Relaxed structures from a DFT study of Ag on Pt's site at the 1/2⟨110⟩ 60° dislocation in Pt (Fm-3m)

They can include metastable forms and reference structures, such as a clean host or a free molecule. Learned potentials proposed many of the starting structures, and made any amorphous part.

The defect in the dipole's cell (AgPt629), relaxed in PBEsol with the first 423 atoms held:
630
Lattice="42.2779 0 -0.6929 1.1936 27.1104 0.6847 0 0 8.3149" pbc="T T T"
Pt 40.86 10.074 -0.264
Pt 42.398 12.442 -0.335
Pt 39.259 14.587 -0.259
Pt 14.929 1.365 -0.198
Pt 39.349 7.726 -0.17
Pt 36.134 9.88 -0.16
Pt 37.696 12.225 -0.211
Pt 41.211 3.319 -0.053
Pt 37.839 5.403 -0.083
Pt 34.557 14.402 -0.139
Pt 34.724 0.798 -0.013
Pt 39.685 1.034 0.012
Pt 36.293 3.096 -0.031
Pt 32.961 19.008 -0.016
Pt 28.44 18.987 0.079
Pt 30.981 21.285 0.077
Pt 6.497 8.136 0.16
Pt 23.827 19.183 0.162
Pt 19.104 19.406 0.208
Pt 25.807 21.382 0.175
Pt 20.867 21.591 0.25
Pt 27.601 23.53 0.167
Pt 3.283 10.302 0.276
Pt 32.673 23.462 0.268
Pt 22.611 23.738 0.27
Pt 1.832 7.935 0.397
Pt 3.902 3.552 0.641
Pt 0.425 5.613 0.55
Pt 34.325 25.638 0.584
Pt 2.385 1.282 0.67
Pt 5.384 5.79 0.67
Pt 7.409 1.505 0.841
Pt 36.349 21.351 0.757
Pt 37.831 23.591 0.782
Pt 42.799 23.824 0.782
Pt 39.347 25.862 0.753
Pt 41.306 21.53 0.872
Pt 39.896 19.208 1.022
Pt 40.049 12.33 1.115
Pt 41.607 14.702 1.062
Pt 38.444 16.842 1.143
Pt 12.444 1.446 1.191
Pt 9.064 3.68 1.159
Pt 41.734 7.829 1.162
Pt 38.498 9.97 1.181
Pt 35.341 12.139 1.224
Pt 36.91 14.479 1.191
Pt 14.135 3.605 1.255
Pt 40.266 5.507 1.277
Pt 10.762 5.854 1.346
Pt 36.963 7.631 1.253
Pt 13.284 8.148 1.343
Pt 33.757 16.672 1.294
Pt 35.228 19.006 1.259
Pt 37.2 0.908 1.405
Pt 42.171 1.156 1.377
Pt 38.747 3.204 1.353
Pt 8.763 8.133 1.436
Pt 30.706 18.963 1.42
Pt 2.049 26.11 1.411
Pt 7.009 26.345 1.436
Pt 10.299 10.499 1.458
Pt 11.866 12.784 1.473
Pt 13.451 15.044 1.499
Pt 8.742 15.061 1.545
Pt 15.062 17.283 1.539
Pt 10.327 17.362 1.539
Pt 26.149 19.072 1.509
Pt 7.154 19.589 1.536
Pt 28.346 21.308 1.51
Pt 3.893 21.74 1.505
Pt 8.726 21.892 1.52
Pt 30.121 23.47 1.534
Pt 5.439 24.047 1.453
Pt 5.625 10.413 1.583
Pt 7.17 12.741 1.56
Pt 4.032 14.919 1.631
Pt 5.595 17.263 1.58
Pt 21.477 19.298 1.577
Pt 2.381 19.417 1.591
Pt 16.719 19.502 1.596
Pt 11.931 19.631 1.558
Pt 33.658 21.317 1.557
Pt 23.322 21.483 1.603
Pt 13.566 21.857 1.617
Pt 25.098 23.625 1.606
Pt 10.327 24.161 1.561
Pt 4.186 8.041 1.68
Pt 0.937 10.184 1.742
Pt 2.468 12.557 1.679
Pt 0.869 17.07 1.684
Pt 18.426 21.693 1.653
Pt 20.14 23.853 1.695
Pt 15.229 24.049 1.711
Pt 11.971 26.372 1.709
Pt 16.908 26.219 1.792
Pt 2.878 5.714 1.933
Pt 1.406 3.435 2.005
Pt 35.275 23.471 2.022
Pt 4.893 1.414 2.082
Pt 36.84 25.73 2.113
Pt 41.839 25.987 2.124
Pt 6.46 3.672 2.175
Pt 40.326 23.708 2.189
Pt 42.273 19.314 2.337
Pt 38.853 21.428 2.261
Pt 42.398 12.442 2.437
Pt 40.791 16.959 2.449
Pt 9.943 1.492 2.474
Pt 40.859 10.074 2.507
Pt 39.259 14.587 2.513
Pt 37.541 19.102 2.509
Pt 14.929 1.365 2.573
Pt 8.079 5.824 2.644
Pt 39.349 7.726 2.602
Pt 36.134 9.88 2.612
Pt 37.696 12.225 2.561
Pt 34.557 14.402 2.632
Pt 36.102 16.73 2.608
Pt 36.293 3.096 2.741
Pt 41.211 3.319 2.719
Pt 11.615 3.668 2.662
Pt 37.839 5.403 2.688
Pt 13.394 5.828 2.683
Pt 34.724 0.798 2.759
Pt 39.685 1.034 2.783
Pt 11.017 8.177 2.773
Pt 12.629 10.482 2.798
Pt 14.214 12.732 2.826
Pt 32.961 19.008 2.756
Pt 30.98 21.285 2.848
Pt 2.986 23.939 2.84
Pt 4.534 26.236 2.789
Pt 6.497 8.136 2.932
Pt 7.97 10.47 2.898
Pt 9.519 12.784 2.899
Pt 15.803 14.967 2.87
Pt 11.096 15.078 2.904
Pt 17.423 17.193 2.923
Pt 7.96 17.331 2.938
Pt 12.695 17.344 2.923
Pt 28.44 18.987 2.851
Pt 23.827 19.183 2.934
Pt 4.767 19.512 2.939
Pt 9.541 19.634 2.925
Pt 25.807 21.382 2.947
Pt 1.466 21.637 2.916
Pt 6.312 21.83 2.886
Pt 11.142 21.902 2.95
Pt 27.601 23.53 2.939
Pt 7.883 24.131 2.87
Pt 9.486 26.403 2.935
Pt 3.283 10.302 3.048
Pt 4.817 12.664 3.001
Pt 6.387 15.004 2.968
Pt 3.231 17.173 3.01
Pt 19.104 19.406 2.98
Pt 14.325 19.58 2.967
Pt 20.867 21.591 3.021
Pt 15.994 21.783 3.035
Pt 32.672 23.462 3.04
Pt 22.611 23.738 3.042
Pt 12.779 24.121 3.044
Pt 1.679 14.814 3.077
Pt 17.681 23.958 3.103
Pt 1.832 7.935 3.169
Pt 14.443 26.308 3.173
Pt 0.425 5.613 3.322
Pt 2.385 1.282 3.441
Pt 3.902 3.552 3.412
Pt 5.385 5.79 3.442
Pt 34.325 25.638 3.356
Pt 36.348 21.351 3.529
Pt 39.347 25.862 3.524
Pt 7.409 1.505 3.613
Pt 41.306 21.53 3.643
Pt 37.831 23.591 3.554
Pt 42.799 23.824 3.553
Pt 41.607 14.702 3.833
Pt 39.896 19.208 3.794
Pt 9.064 3.68 3.931
Pt 41.734 7.829 3.933
Pt 40.049 12.33 3.886
Pt 38.444 16.842 3.915
Pt 12.444 1.446 3.963
Pt 14.135 3.605 4.027
Pt 40.266 5.507 4.048
Pt 36.963 7.631 4.025
Pt 38.498 9.97 3.953
Pt 35.341 12.139 3.996
Pt 36.91 14.479 3.962
Pt 35.228 19.006 4.031
Pt 42.171 1.156 4.149
Pt 38.747 3.204 4.125
Pt 10.763 5.854 4.118
Pt 13.284 8.148 4.114
Pt 33.757 16.672 4.065
Pt 37.2 0.908 4.177
Pt 8.763 8.133 4.208
Pt 10.299 10.499 4.23
Pt 11.866 12.784 4.245
Pt 30.706 18.963 4.192
Pt 5.439 24.047 4.225
Pt 2.049 26.11 4.182
Pt 7.009 26.345 4.208
Pt 7.17 12.741 4.331
Pt 13.451 15.044 4.271
Pt 8.742 15.061 4.316
Pt 15.062 17.283 4.311
Pt 10.327 17.362 4.311
Pt 26.149 19.072 4.281
Pt 21.477 19.298 4.349
Pt 7.153 19.589 4.308
Pt 11.931 19.631 4.33
Pt 28.345 21.308 4.282
Pt 33.657 21.317 4.329
Pt 3.893 21.74 4.277
Pt 8.726 21.892 4.292
Pt 30.12 23.47 4.306
Pt 10.327 24.161 4.332
Pt 5.625 10.413 4.355
Pt 2.468 12.557 4.45
Pt 4.032 14.919 4.403
Pt 5.595 17.263 4.352
Pt 2.381 19.417 4.362
Pt 16.719 19.502 4.367
Pt 23.322 21.483 4.375
Pt 18.426 21.693 4.425
Pt 13.566 21.857 4.389
Pt 25.097 23.625 4.377
Pt 4.186 8.041 4.452
Pt 0.937 10.184 4.514
Pt 0.869 17.07 4.456
Pt 20.14 23.853 4.467
Pt 15.229 24.049 4.482
Pt 11.971 26.372 4.48
Pt 16.908 26.219 4.564
Pt 2.878 5.714 4.705
Pt 1.406 3.435 4.777
Pt 35.275 23.471 4.794
Pt 4.894 1.414 4.854
Pt 6.46 3.672 4.947
Pt 36.84 25.729 4.884
Pt 41.839 25.987 4.895
Pt 38.853 21.428 5.033
Pt 40.325 23.708 4.96
Pt 42.273 19.314 5.109
Pt 9.943 1.492 5.246
Pt 42.398 12.442 5.208
Pt 40.791 16.959 5.22
Pt 14.929 1.365 5.345
Pt 40.859 10.074 5.279
Pt 37.696 12.225 5.332
Pt 39.259 14.587 5.284
Pt 37.541 19.102 5.281
Pt 11.615 3.668 5.433
Pt 8.079 5.824 5.416
Pt 39.349 7.726 5.373
Pt 36.134 9.88 5.384
Pt 34.557 14.402 5.404
Pt 36.102 16.73 5.38
Pt 34.724 0.798 5.53
Pt 36.293 3.096 5.513
Pt 41.211 3.319 5.491
Pt 37.839 5.403 5.46
Pt 13.394 5.828 5.455
Pt 11.017 8.177 5.545
Pt 32.961 19.008 5.528
Pt 39.685 1.034 5.555
Pt 12.629 10.482 5.569
Pt 14.214 12.732 5.597
Pt 15.803 14.967 5.641
Pt 28.44 18.987 5.622
Pt 30.98 21.285 5.62
Pt 2.986 23.939 5.612
Pt 7.883 24.131 5.642
Pt 4.534 26.236 5.56
Pt 6.497 8.136 5.703
Pt 7.97 10.47 5.67
Pt 9.519 12.784 5.67
Pt 6.387 15.004 5.739
Pt 11.096 15.078 5.675
Pt 17.423 17.193 5.695
Pt 7.96 17.331 5.71
Pt 12.695 17.344 5.695
Pt 23.827 19.183 5.705
Pt 4.767 19.512 5.711
Pt 9.541 19.634 5.697
Pt 14.325 19.58 5.739
Pt 25.806 21.382 5.718
Pt 1.465 21.637 5.688
Pt 6.312 21.83 5.658
Pt 11.142 21.902 5.722
Pt 27.6 23.529 5.711
Pt 9.486 26.403 5.706
Pt 3.283 10.302 5.819
Pt 4.817 12.664 5.772
Pt 1.679 14.814 5.848
Pt 3.231 17.173 5.782
Pt 19.104 19.406 5.751
Pt 20.867 21.591 5.793
Pt 15.994 21.783 5.807
Pt 32.672 23.462 5.812
Pt 22.61 23.738 5.813
Pt 12.779 24.121 5.815
Pt 1.832 7.935 5.94
Pt 17.68 23.958 5.875
Pt 14.443 26.308 5.944
Pt 0.425 5.613 6.093
Pt 34.325 25.638 6.127
Pt 2.385 1.282 6.213
Pt 3.902 3.552 6.184
Pt 5.385 5.79 6.213
Pt 36.348 21.351 6.3
Pt 37.831 23.591 6.326
Pt 42.799 23.824 6.325
Pt 39.347 25.862 6.296
Pt 7.409 1.505 6.384
Pt 41.306 21.53 6.415
Pt 41.607 14.702 6.605
Pt 39.896 19.208 6.565
Pt 12.444 1.446 6.735
Pt 9.064 3.68 6.702
Pt 41.734 7.829 6.705
Pt 38.498 9.97 6.725
Pt 40.049 12.33 6.658
Pt 36.91 14.479 6.734
Pt 38.444 16.842 6.686
Pt 14.135 3.605 6.798
Pt 40.266 5.507 6.82
Pt 36.963 7.631 6.797
Pt 35.341 12.139 6.768
Pt 33.757 16.672 6.837
Pt 35.228 19.006 6.802
Pt 37.2 0.908 6.948
Pt 42.171 1.156 6.921
Pt 38.747 3.204 6.897
Pt 10.762 5.854 6.889
Pt 13.284 8.148 6.886
Pt 8.763 8.133 6.98
Pt 10.299 10.499 7.002
Pt 11.866 12.784 7.017
Pt 13.451 15.044 7.042
Pt 30.706 18.962 6.963
Pt 3.893 21.74 7.048
Pt 5.439 24.047 6.996
Pt 2.049 26.11 6.954
Pt 7.009 26.345 6.979
Pt 5.625 10.413 7.126
Pt 7.17 12.741 7.103
Pt 8.742 15.061 7.088
Pt 5.595 17.263 7.123
Pt 15.062 17.283 7.083
Pt 10.327 17.362 7.083
Pt 26.149 19.072 7.053
Pt 21.477 19.298 7.12
Pt 2.381 19.417 7.134
Pt 16.719 19.502 7.139
Pt 7.153 19.589 7.08
Pt 11.931 19.631 7.101
Pt 28.345 21.308 7.054
Pt 33.657 21.317 7.101
Pt 23.322 21.483 7.147
Pt 8.726 21.892 7.063
Pt 30.12 23.47 7.078
Pt 25.097 23.625 7.149
Pt 10.327 24.161 7.104
Pt 4.186 8.041 7.224
Pt 2.468 12.557 7.222
Pt 4.032 14.919 7.174
Pt 0.869 17.07 7.227
Pt 18.426 21.693 7.196
Pt 13.566 21.857 7.16
Pt 20.14 23.853 7.239
Pt 0.937 10.184 7.286
Pt 15.229 24.049 7.254
Pt 16.908 26.219 7.336
Pt 11.971 26.372 7.252
Pt 1.406 3.435 7.549
Pt 2.878 5.714 7.477
Pt 4.893 1.414 7.625
Pt 35.275 23.471 7.566
Pt 6.46 3.672 7.718
Pt 40.325 23.708 7.732
Pt 36.84 25.729 7.656
Pt 41.839 25.987 7.667
Pt 38.853 21.428 7.804
Pt 42.273 19.314 7.88
Pt 9.943 1.492 8.018
Pt 40.791 16.959 7.992
Pt 37.541 19.102 8.053
Pt 11.615 3.668 8.205
Pt 8.079 5.824 8.187
Pt 13.393 5.828 8.227
Pt 36.102 16.73 8.152
Pt 11.017 8.177 8.317
Pt 12.629 10.482 8.341
Pt 4.533 26.236 8.332
Pt 7.97 10.47 8.442
Pt 14.214 12.732 8.369
Pt 9.519 12.784 8.442
Pt 15.803 14.967 8.413
Pt 11.096 15.078 8.447
Pt 6.312 21.83 8.429
Pt 2.986 23.939 8.384
Pt 7.883 24.131 8.414
Pt 4.817 12.664 8.544
Pt 6.387 15.004 8.511
Pt 17.423 17.193 8.467
Pt 7.96 17.331 8.482
Pt 12.695 17.344 8.467
Pt 4.767 19.512 8.483
Pt 9.541 19.634 8.468
Pt 14.325 19.58 8.511
Pt 1.465 21.637 8.46
Pt 11.142 21.902 8.493
Pt 9.485 26.403 8.478
Pt 1.679 14.814 8.62
Pt 3.231 17.173 8.554
Pt 15.994 21.783 8.578
Pt 17.68 23.958 8.647
Pt 12.779 24.121 8.587
Pt 14.443 26.308 8.716
Pt 24.827 0.913 -0.37
Pt 29.764 0.765 -0.282
Pt 19.888 1.14 -0.294
Pt 26.512 3.074 -0.293
Pt 28.165 5.282 -0.193
Pt 23.313 5.448 -0.224
Pt 25.012 7.634 -0.165
Pt 31.405 2.979 -0.136
Pt 33.006 5.249 -0.096
Pt 29.815 7.507 -0.14
Pt 34.578 7.553 -0.114
Pt 26.663 9.846 -0.112
Pt 31.404 9.779 -0.116
Pt 28.276 12.09 -0.076
Pt 32.986 12.081 -0.123
Pt 23.574 12.287 -0.05
Pt 29.861 14.354 -0.052
Pt 25.17 14.5 0.012
Pt 31.428 16.642 -0.038
Pt 20.49 14.74 0.062
Pt 26.768 16.727 0.053
Pt 22.111 16.963 0.12
Pt 29.292 25.69 0.232
Pt 24.326 25.875 0.278
Pt 19.376 26.112 0.375
Pt 27.292 0.825 1.025
Pt 22.36 1.021 1.045
Pt 17.407 1.258 1.142
Pt 24.054 3.177 1.092
Pt 19.122 3.394 1.149
Pt 28.951 3.018 1.154
Pt 30.588 5.238 1.246
Pt 25.742 5.344 1.157
Pt 20.869 5.543 1.173
Pt 15.929 5.751 1.246
Pt 27.416 7.556 1.223
Pt 22.613 7.728 1.21
Pt 32.248 0.739 1.262
Pt 33.848 3.011 1.325
Pt 35.42 5.312 1.308
Pt 32.193 7.507 1.272
Pt 17.895 7.948 1.262
Pt 29.033 9.794 1.272
Pt 33.769 9.811 1.255
Pt 24.303 9.951 1.266
Pt 19.617 10.167 1.302
Pt 30.633 12.062 1.29
Pt 25.926 12.166 1.324
Pt 32.209 14.357 1.293
Pt 14.958 10.407 1.369
Pt 21.238 12.39 1.36
Pt 16.558 12.637 1.411
Pt 27.513 14.405 1.367
Pt 22.828 14.615 1.425
Pt 29.098 16.657 1.395
Pt 18.149 14.861 1.467
Pt 24.441 16.838 1.477
Pt 19.772 17.083 1.526
Pt 26.805 25.769 1.621
Pt 31.792 25.647 1.723
Pt 21.849 25.992 1.714
Pt 24.826 0.916 2.403
Pt 29.763 0.766 2.488
Pt 19.882 1.137 2.477
Pt 26.502 3.088 2.486
Pt 21.582 3.268 2.497
Pt 23.299 5.433 2.542
Pt 31.403 2.981 2.635
Pt 16.638 3.508 2.587
Pt 28.158 5.286 2.579
Pt 18.414 5.649 2.59
Pt 29.798 7.509 2.637
Ag 25.01 7.633 2.601
Pt 20.251 7.834 2.618
Pt 32.986 12.081 2.648
Pt 33.005 5.248 2.675
Pt 34.578 7.552 2.658
Pt 15.574 8.061 2.684
Pt 31.401 9.778 2.655
Pt 26.672 9.86 2.656
Pt 21.96 10.041 2.666
Pt 17.285 10.295 2.717
Pt 28.285 12.107 2.696
Pt 23.579 12.267 2.726
Pt 29.863 14.359 2.72
Pt 31.428 16.641 2.734
Pt 18.9 12.516 2.769
Pt 25.169 14.493 2.783
Pt 20.49 14.739 2.833
Pt 26.768 16.727 2.825
Pt 22.11 16.962 2.892
Pt 29.292 25.689 3.005
Pt 24.325 25.874 3.049
Pt 19.375 26.112 3.147
Pt 27.292 0.824 3.793
Pt 22.359 1.02 3.818
Pt 17.408 1.258 3.915
Pt 28.952 3.018 3.924
Pt 24.052 3.177 3.864
Pt 19.124 3.394 3.923
Pt 25.743 5.34 3.939
Pt 20.87 5.543 3.945
Pt 32.248 0.739 4.032
Pt 30.588 5.239 4.017
Pt 15.929 5.751 4.018
Pt 32.193 7.507 4.039
Pt 27.415 7.557 4.005
Pt 22.614 7.728 3.994
Pt 17.895 7.948 4.03
Pt 29.033 9.794 4.043
Pt 33.769 9.811 4.026
Pt 24.304 9.946 4.046
Pt 33.849 3.011 4.096
Pt 35.42 5.312 4.08
Pt 19.617 10.168 4.073
Pt 14.958 10.407 4.14
Pt 30.633 12.062 4.063
Pt 25.925 12.164 4.096
Pt 21.238 12.39 4.131
Pt 27.513 14.404 4.141
Pt 32.21 14.358 4.066
Pt 16.559 12.637 4.182
Pt 22.829 14.614 4.194
Pt 18.149 14.861 4.238
Pt 29.097 16.656 4.168
Pt 24.441 16.838 4.248
Pt 19.772 17.084 4.298
Pt 26.805 25.768 4.392
Pt 31.792 25.648 4.495
Pt 21.848 25.992 4.486
Pt 24.826 0.913 5.173
Pt 19.888 1.14 5.249
Pt 29.764 0.765 5.259
Pt 26.513 3.071 5.264
Pt 21.599 3.283 5.27
Pt 23.314 5.447 5.31
Pt 31.406 2.979 5.405
Pt 16.64 3.508 5.359
Pt 33.007 5.249 5.446
Pt 28.165 5.282 5.352
Pt 18.412 5.649 5.361
Pt 29.814 7.508 5.415
Pt 25.012 7.632 5.367
Pt 34.578 7.553 5.429
Pt 20.237 7.836 5.396
Pt 26.663 9.845 5.423
Pt 31.404 9.779 5.427
Pt 21.956 10.049 5.439
Pt 32.986 12.081 5.42
Pt 15.574 8.061 5.456
Pt 17.285 10.295 5.488
Pt 28.276 12.089 5.467
Pt 23.575 12.282 5.503
Pt 18.898 12.518 5.54
Pt 29.861 14.353 5.491
Pt 31.428 16.642 5.506
Pt 25.169 14.497 5.555
Pt 20.489 14.741 5.604
Pt 26.768 16.726 5.596
Pt 22.111 16.963 5.663
Pt 29.292 25.689 5.777
Pt 24.325 25.874 5.821
Pt 19.375 26.111 5.918
Pt 27.295 0.82 6.566
Pt 22.361 1.023 6.589
Pt 24.059 3.178 6.635
Pt 17.411 1.259 6.686
Pt 28.958 3.016 6.696
Pt 19.128 3.395 6.694
Pt 25.739 5.355 6.706
Pt 20.871 5.545 6.716
Pt 32.248 0.739 6.804
Pt 30.592 5.234 6.789
Pt 15.926 5.75 6.789
Pt 32.198 7.507 6.813
Pt 27.404 7.557 6.772
Pt 22.627 7.728 6.759
Pt 17.892 7.948 6.803
Pt 29.034 9.79 6.815
Pt 33.771 9.813 6.798
Pt 24.306 9.939 6.814
Pt 19.615 10.172 6.845
Pt 30.631 12.061 6.833
Pt 32.208 14.357 6.837
Pt 33.849 3.011 6.868
Pt 35.42 5.312 6.852
Pt 14.958 10.408 6.912
Pt 25.923 12.164 6.868
Pt 21.234 12.394 6.903
Pt 27.514 14.4 6.911
Pt 29.097 16.654 6.939
Pt 16.558 12.637 6.954
Pt 22.827 14.622 6.967
Pt 18.149 14.861 7.01
Pt 24.442 16.841 7.02
Pt 19.772 17.084 7.07
Pt 26.805 25.768 7.164
Pt 31.792 25.648 7.266
Pt 21.849 25.994 7.258
Pt 21.6 3.283 8.041
Pt 16.639 3.508 8.129
Pt 18.41 5.648 8.133
Pt 20.236 7.834 8.155
Pt 15.574 8.061 8.227
Pt 21.956 10.049 8.209
Pt 17.284 10.294 8.261
Pt 18.898 12.517 8.313

The defect in the perfect supercell (AgPt242), relaxed in PBEsol with the first 39 atoms held:
243
Lattice="21.6026 0 1.3858 12.0015 20.3671 1.3858 0 0 8.3149" pbc="T T T"
Pt 7.201 6.789 1.386
Pt 8.801 9.052 1.386
Pt 8.001 4.526 2.772
Pt 9.601 6.789 2.772
Pt 6.401 9.052 2.772
Pt 11.201 9.052 2.772
Pt 17.602 11.315 2.772
Pt 22.403 11.315 2.772
Pt 19.202 13.578 2.772
Pt 20.803 15.841 2.772
Pt 7.201 6.789 4.157
Pt 8.801 9.052 4.157
Pt 20.002 11.315 4.157
Pt 24.803 11.315 4.157
Pt 21.603 13.578 4.157
Pt 8.001 4.526 5.543
Pt 9.601 6.789 5.543
Pt 6.401 9.052 5.543
Pt 11.201 9.052 5.543
Pt 17.602 11.315 5.543
Pt 22.403 11.315 5.543
Pt 19.202 13.578 5.543
Pt 20.803 15.841 5.543
Pt 7.201 6.789 6.929
Pt 8.801 9.052 6.929
Pt 20.002 11.315 6.929
Pt 24.803 11.315 6.929
Pt 21.603 13.578 6.929
Pt 8.001 4.526 8.315
Pt 9.601 6.789 8.315
Pt 6.401 9.052 8.315
Pt 11.201 9.052 8.315
Pt 17.602 11.315 8.315
Pt 22.403 11.315 8.315
Pt 19.202 13.578 8.315
Pt 20.803 15.841 8.315
Pt 20.002 11.315 9.701
Pt 24.803 11.315 9.701
Pt 21.603 13.578 9.701
Pt 2.416 -0.001 1.381
Pt 7.204 0 1.382
Pt 12 0 1.379
Pt 16.792 0 1.38
Pt 4.003 2.264 1.38
Pt 8.803 2.264 1.383
Pt 13.604 2.262 1.379
Pt 18.4 2.272 1.379
Pt 5.601 4.526 1.384
Pt 10.402 4.527 1.384
Pt 15.205 4.525 1.379
Pt 12.002 6.789 1.384
Pt 16.802 6.792 1.379
Pt 13.601 9.052 1.384
Pt 10.401 11.315 1.383
Pt 15.202 11.315 1.383
Pt 12.002 13.575 1.377
Pt 13.6 15.842 1.377
Pt 0 -0.001 2.758
Pt 4.811 0 2.765
Pt 9.602 0 2.768
Pt 14.388 0.001 2.769
Pt 19.203 -0.001 2.753
Pt 1.599 2.259 2.763
Pt 6.404 2.265 2.768
Pt 11.202 2.264 2.767
Pt 16.004 2.263 2.762
Pt 20.799 2.256 2.756
Pt 3.199 4.525 2.767
Pt 12.803 4.526 2.767
Pt 17.598 4.54 2.769
Pt 22.401 4.523 2.765
Pt 4.8 6.789 2.771
Pt 14.401 6.789 2.767
Pt 19.204 6.791 2.767
Pt 24.003 6.788 2.769
Pt 16.002 9.053 2.769
Pt 20.803 9.051 2.77
Pt 25.603 9.052 2.772
Pt 8.001 11.316 2.77
Pt 12.802 11.314 2.769
Pt 27.203 11.314 2.771
Pt 9.601 13.576 2.766
Pt 14.403 13.578 2.765
Pt 24.003 13.578 2.771
Pt 28.804 13.577 2.768
Pt 11.207 15.827 2.768
Pt 16.002 15.841 2.765
Pt 25.603 15.841 2.768
Pt 30.404 15.843 2.762
Pt 12.801 18.105 2.76
Pt 17.604 18.104 2.765
Pt 22.403 18.104 2.768
Pt 27.206 18.105 2.764
Pt 32.009 18.094 2.764
Pt 2.417 0 4.141
Pt 16.805 0.001 4.146
Pt 18.404 2.262 4.146
Pt 20.001 4.524 4.149
Pt 13.605 15.841 4.148
Pt 15.205 18.102 4.148
Pt 29.609 18.111 4.141
Pt 7.202 0 4.153
Pt 11.994 0 4.152
Pt 4.003 2.264 4.152
Pt 8.803 2.264 4.155
Pt 13.6 2.265 4.151
Pt 5.6 4.526 4.155
Pt 10.402 4.526 4.156
Pt 15.2 4.526 4.151
Pt 12.001 6.788 4.156
Pt 16.8 6.797 4.152
Pt 21.603 6.787 4.154
Pt 13.601 9.051 4.155
Pt 18.404 9.055 4.155
Pt 23.203 9.051 4.157
Pt 10.4 11.313 4.155
Pt 15.202 11.316 4.155
Pt 12.004 13.57 4.151
Pt 16.802 13.579 4.155
Pt 26.404 13.579 4.155
Pt 18.402 15.841 4.155
Pt 23.205 15.841 4.156
Pt 28.006 15.845 4.151
Pt 20.003 18.103 4.154
Pt 24.802 18.103 4.152
Pt 0.012 0 5.524
Pt 4.804 0 5.539
Pt 9.6 -0.001 5.539
Pt 14.388 0.001 5.529
Pt 19.203 0.001 5.535
Pt 1.599 2.263 5.534
Pt 6.402 2.263 5.54
Pt 11.201 2.263 5.54
Pt 16.005 2.262 5.533
Pt 20.799 2.257 5.537
Pt 3.202 4.526 5.538
Pt 12.802 4.526 5.54
Pt 17.598 4.54 5.529
Pt 22.401 4.523 5.537
Pt 4.802 6.789 5.542
Pt 14.401 6.789 5.54
Pt 19.203 6.791 5.539
Pt 24.003 6.788 5.541
Pt 16.002 9.053 5.54
Pt 20.803 9.052 5.542
Pt 25.603 9.052 5.543
Pt 8 11.316 5.541
Pt 12.802 11.314 5.539
Pt 27.203 11.316 5.542
Pt 9.601 13.576 5.537
Pt 14.403 13.578 5.539
Pt 24.004 13.578 5.542
Pt 28.803 13.58 5.539
Pt 11.207 15.828 5.527
Pt 16.002 15.841 5.538
Pt 25.606 15.842 5.539
Pt 30.407 15.844 5.534
Pt 12.801 18.105 5.53
Pt 17.603 18.103 5.539
Pt 22.401 18.102 5.54
Pt 27.206 18.108 5.535
Pt 32.004 18.106 5.53
Pt 2.399 0.001 6.919
Pt 7.203 0 6.925
Pt 12 0 6.926
Pt 16.794 0.001 6.913
Pt 4 2.263 6.923
Pt 8.802 2.264 6.926
Pt 13.604 2.262 6.923
Pt 18.399 2.274 6.912
Pt 5.601 4.526 6.927
Pt 10.402 4.527 6.928
Pt 15.205 4.525 6.922
Pt 20.004 4.524 6.921
Pt 12.001 6.789 6.928
Pt 16.802 6.792 6.926
Pt 21.603 6.79 6.925
Pt 13.601 9.052 6.927
Pt 18.402 9.053 6.927
Pt 23.203 9.053 6.928
Pt 10.401 11.315 6.927
Pt 15.202 11.315 6.926
Pt 12.002 13.575 6.924
Pt 16.802 13.578 6.927
Pt 26.404 13.579 6.927
Pt 13.6 15.842 6.92
Pt 18.402 15.84 6.927
Pt 23.204 15.841 6.927
Pt 28.006 15.845 6.922
Pt 15.201 18.106 6.92
Pt 20.002 18.103 6.927
Pt 24.803 18.103 6.924
Pt 29.61 18.111 6.922
Pt 0.011 0 8.307
Pt 4.804 0 8.306
Pt 9.602 0 8.311
Pt 14.405 0 8.307
Ag 19.204 0 8.302
Pt 1.599 2.262 8.306
Pt 6.402 2.263 8.311
Pt 11.203 2.264 8.311
Pt 16.01 2.258 8.305
Pt 20.809 2.271 8.303
Pt 3.202 4.526 8.311
Pt 12.805 4.525 8.31
Pt 17.604 4.525 8.307
Pt 22.413 4.539 8.309
Pt 4.802 6.789 8.314
Pt 14.401 6.789 8.311
Pt 19.204 6.787 8.31
Pt 24.006 6.793 8.313
Pt 16.001 9.053 8.312
Pt 20.803 9.052 8.313
Pt 25.603 9.051 8.315
Pt 8.001 11.315 8.313
Pt 12.803 11.314 8.312
Pt 27.203 11.313 8.313
Pt 9.601 13.58 8.309
Pt 14.403 13.578 8.309
Pt 24.002 13.578 8.313
Pt 28.804 13.577 8.31
Pt 11.201 15.842 8.304
Pt 16 15.842 8.309
Pt 25.603 15.841 8.31
Pt 30.404 15.844 8.306
Pt 12.795 18.11 8.302
Pt 17.603 18.103 8.309
Pt 22.403 18.104 8.312
Pt 27.207 18.105 8.306
Pt 32.009 18.095 8.297
Pt 20.004 4.524 9.693
Pt 21.603 6.79 9.698
Pt 18.403 9.053 9.698
Pt 23.203 9.053 9.7
Pt 16.802 13.578 9.698
Pt 26.401 13.574 9.698
Pt 18.402 15.841 9.698
Pt 23.204 15.841 9.699
Pt 27.995 15.829 9.694
Pt 15.201 18.105 9.691
Pt 20.004 18.104 9.698
Pt 24.806 18.105 9.695
Pt 29.599 18.097 9.689
